Relaxed surfaces of Eu3PtCl3 (I4132)

Miller indices refer to the conventional cell with roughly a = 11.9 Å. A slab's termination, or an adsorbate's site, needn't be the most stable one. Unless it was free, the lattice is the bulk crystal's, which may come from another functional.

A (100) slab with C added as an adsorbate (1 C, 24 Cl, 24 Eu and 8 Pt atoms, net moment 174 μB), relaxed in RPBE with the first 28 atoms held:
57
Lattice="12.2776 0 0 0 12.2776 0 0 0 24.8144" pbc="T T F"
Cl 10.977 1.621 6.124
Cl 1.301 4.518 6.124
Pt 10.756 7.674 6.525
Cl 4.605 7.811 6.472
Cl 7.673 10.605 6.472
Pt 1.521 10.742 6.525
Cl 4.412 1.484 6.631
Cl 7.866 4.654 6.631
Eu 1.424 7.704 6.575
Eu 10.854 10.712 6.575
Eu 1.527 1.485 6.674
Eu 10.751 4.654 6.674
Eu 7.755 7.585 6.717
Eu 4.522 10.831 6.717
Cl 1.528 7.7 9.499
Eu 10.656 7.702 9.465
Eu 1.621 10.714 9.465
Cl 10.75 10.716 9.499
Cl 1.557 1.458 9.588
Cl 10.721 4.681 9.588
Eu 4.686 7.748 9.595
Pt 7.673 7.679 9.624
Pt 4.605 10.737 9.624
Eu 7.591 10.669 9.595
Eu 4.626 1.456 9.693
Cl 7.631 1.526 9.705
Cl 4.647 4.613 9.705
Eu 7.652 4.683 9.693
Cl 1.62 4.758 12.508
Eu 7.676 7.591 12.632
Cl 4.642 7.655 12.646
Cl 1.495 10.791 12.571
Eu 4.553 10.835 12.634
Cl 7.557 10.755 12.633
Cl 10.597 1.524 12.671
Pt 4.474 1.55 12.716
Eu 7.479 1.612 12.73
Eu 4.748 4.506 12.665
Pt 7.73 4.593 12.688
Cl 10.72 7.603 12.815
Eu 1.444 1.595 12.855
Eu 10.764 4.553 12.916
Eu 1.779 5.394 15.333
C 1.304 0.995 15.36
Eu 1.349 10.88 15.461
Eu 10.699 1.126 15.566
Eu 7.92 4.597 15.608
Eu 3.764 1.53 15.65
Cl 7.749 1.638 15.745
Pt 0.668 2.819 15.727
Cl 4.541 4.514 15.736
Cl 7.747 7.526 15.715
Eu 10.612 7.549 15.747
Cl 4.218 10.921 15.676
Pt 10.947 4.619 15.794
Cl 10.804 10.568 16.228
Cl 1.16 7.975 16.388

A (100) slab with C added as an adsorbate (1 C, 24 Cl, 24 Eu and 8 Pt atoms, net moment 174 μB), relaxed in RPBE with the first 28 atoms held:
57
Lattice="12.2776 0 0 0 12.2776 0 0 0 24.8144" pbc="T T F"
Cl 10.977 1.621 6.124
Cl 1.301 4.518 6.124
Pt 10.756 7.674 6.525
Cl 4.605 7.811 6.472
Cl 7.673 10.605 6.472
Pt 1.521 10.742 6.525
Cl 4.412 1.484 6.631
Cl 7.866 4.654 6.631
Eu 1.424 7.704 6.575
Eu 10.854 10.712 6.575
Eu 1.527 1.485 6.674
Eu 10.751 4.654 6.674
Eu 7.755 7.585 6.717
Eu 4.522 10.831 6.717
Cl 1.528 7.7 9.499
Eu 10.656 7.702 9.465
Eu 1.621 10.714 9.465
Cl 10.75 10.716 9.499
Cl 1.557 1.458 9.588
Cl 10.721 4.681 9.588
Eu 4.686 7.748 9.595
Pt 7.673 7.679 9.624
Pt 4.605 10.737 9.624
Eu 7.591 10.669 9.595
Eu 4.626 1.456 9.693
Cl 7.631 1.526 9.705
Cl 4.647 4.613 9.705
Eu 7.652 4.683 9.693
Eu 7.697 7.609 12.633
Cl 4.679 7.659 12.618
Eu 4.583 10.814 12.634
Cl 7.6 10.762 12.617
Pt 4.569 1.539 12.693
Cl 10.673 1.519 12.741
Eu 7.539 1.621 12.694
Eu 4.745 4.524 12.694
Cl 1.609 4.63 12.737
Pt 7.714 4.606 12.692
Cl 10.737 7.59 12.755
Cl 1.544 10.837 12.759
Eu 1.583 1.591 12.87
Eu 10.7 4.559 12.869
Eu 4.383 1.48 15.632
Eu 7.901 4.673 15.632
Eu 10.58 1.212 15.655
Eu 1.707 4.946 15.65
Eu 10.752 7.519 15.711
Cl 7.87 7.605 15.68
Cl 4.414 10.825 15.683
Eu 1.533 10.915 15.715
Pt 1.346 1.72 15.799
Cl 7.613 1.653 15.816
Pt 10.939 4.437 15.798
Cl 4.672 4.499 15.815
C 0.005 3.08 16.201
Cl 1.313 7.837 16.27
Cl 10.973 10.598 16.278

A (100) slab (24 Cl, 24 Eu and 8 Pt atoms, net moment 176 μB), relaxed in RPBE with the first 28 atoms held:
56
Lattice="12.2776 0 0 0 12.2776 0 0 0 24.8144" pbc="T T F"
Cl 10.977 1.621 6.124
Cl 1.301 4.518 6.124
Pt 10.756 7.674 6.525
Cl 4.605 7.811 6.472
Cl 7.673 10.605 6.472
Pt 1.521 10.742 6.525
Cl 4.412 1.484 6.631
Cl 7.866 4.654 6.631
Eu 1.424 7.704 6.575
Eu 10.854 10.712 6.575
Eu 1.527 1.485 6.674
Eu 10.751 4.654 6.674
Eu 7.755 7.585 6.717
Eu 4.522 10.831 6.717
Cl 1.528 7.7 9.499
Eu 10.656 7.702 9.465
Eu 1.621 10.714 9.465
Cl 10.75 10.716 9.499
Cl 1.557 1.458 9.588
Cl 10.721 4.681 9.588
Eu 4.686 7.748 9.595
Pt 7.673 7.679 9.624
Pt 4.605 10.737 9.624
Eu 7.591 10.669 9.595
Eu 4.626 1.456 9.693
Cl 7.631 1.526 9.705
Cl 4.647 4.613 9.705
Eu 7.652 4.683 9.693
Eu 7.654 7.601 12.623
Cl 4.648 7.662 12.609
Eu 4.619 10.822 12.623
Cl 7.626 10.753 12.608
Pt 4.605 1.541 12.692
Eu 7.594 1.612 12.721
Eu 4.691 4.53 12.721
Pt 7.676 4.603 12.694
Cl 10.72 7.605 12.734
Cl 1.555 10.822 12.72
Cl 10.752 1.578 12.821
Cl 1.532 4.58 12.814
Eu 1.62 1.566 12.853
Eu 10.658 4.588 12.863
Eu 4.527 1.448 15.598
Eu 7.76 4.695 15.604
Eu 1.52 10.799 15.637
Eu 10.853 1.576 15.746
Eu 1.431 4.583 15.736
Cl 7.87 7.625 15.683
Eu 10.756 7.639 15.651
Cl 4.409 10.798 15.681
Pt 1.526 1.541 15.789
Cl 7.673 1.677 15.84
Cl 4.608 4.468 15.844
Pt 10.759 4.612 15.804
Cl 1.306 7.773 16.181
Cl 10.971 10.673 16.181
